Relaxed crystal structures

Ac5SiSe4 (I4/m), relaxed in r2SCAN+rVV10:
{"group": "I4/m", "cell": {"a": 10.042, "c": 6.331}, "sites": [["Ac", "2a", 0, 0, 0], ["Ac", "8h", 0.2075, 0.402, 0], ["Si", "2b", 0, 0, 0.5], ["Se", "8h", 0.0989, 0.698, 0]]}

Nb4CuSi (P4/mcc), relaxed in r2SCAN+rVV10:
{"group": "P4/mcc", "cell": {"a": 6.194, "c": 5.018}, "sites": [["Nb", "8m", 0.1587, 0.3416, 0], ["Cu", "2a", 0, 0, 0.25], ["Si", "2c", 0.5, 0.5, 0.25]]}

Nb4CuSi (P4/mcc), relaxed in PBEsol:
{"group": "P4/mcc", "cell": {"a": 6.158, "c": 5.008}, "sites": [["Nb", "8m", 0.158, 0.3422, 0], ["Cu", "2a", 0, 0, 0.25], ["Si", "2c", 0.5, 0.5, 0.25]]}

Sc3SiS2 (Immm), relaxed in r2SCAN+rVV10:
{"group": "Immm", "cell": {"a": 3.73, "b": 5.287, "c": 11.274}, "sites": [["Sc", "2a", 0, 0, 0], ["Sc", "4i", 0, 0, 0.3345], ["Si", "2d", 0.5, 0, 0.5], ["S", "4j", 0.5, 0, 0.1672]]}

Tb2FeSi2 (C2/m), relaxed in r2SCAN+rVV10:
{"group": "C2/m", "cell": {"a": 10.53, "b": 4.168, "c": 10.055, "beta": 118.7}, "sites": [["Tb", "4i", -0.0008, 0, 0.1731], ["Tb", "4i", 0.1894, 0, 0.6077], ["Fe", "4i", 0.2742, 0, 0.1315], ["Si", "4i", 0.3504, 0, 0.9363], ["Si", "4i", 0.4949, 0, 0.6208]]}

Dy2NiSi2 (C2/m), relaxed in r2SCAN+rVV10:
{"group": "C2/m", "cell": {"a": 10.196, "b": 4.147, "c": 9.983, "beta": 118.62}, "sites": [["Dy", "4i", 0.0055, 0, 0.3283], ["Dy", "4i", 0.1897, 0, 0.1046], ["Ni", "4i", 0.2728, 0, 0.6428], ["Si", "4i", 0.3501, 0, 0.4385], ["Si", "4i", 0.4945, 0, 0.1217]]}

Sc3SiS2 (C2/m), relaxed in r2SCAN+rVV10:
{"group": "C2/m", "cell": {"a": 6.475, "b": 11.206, "c": 6.508, "beta": 109.29}, "sites": [["Si", "4g", 0, 0.167, 0], ["S", "2b", 0, 0.5, 0], ["S", "2c", 0, 0, 0.5], ["S", "4h", 0, 0.6655, 0.5], ["Sc", "4i", 0.2464, 0, 0.2465], ["Sc", "8j", 0.25, 0.3324, 0.2467]]}
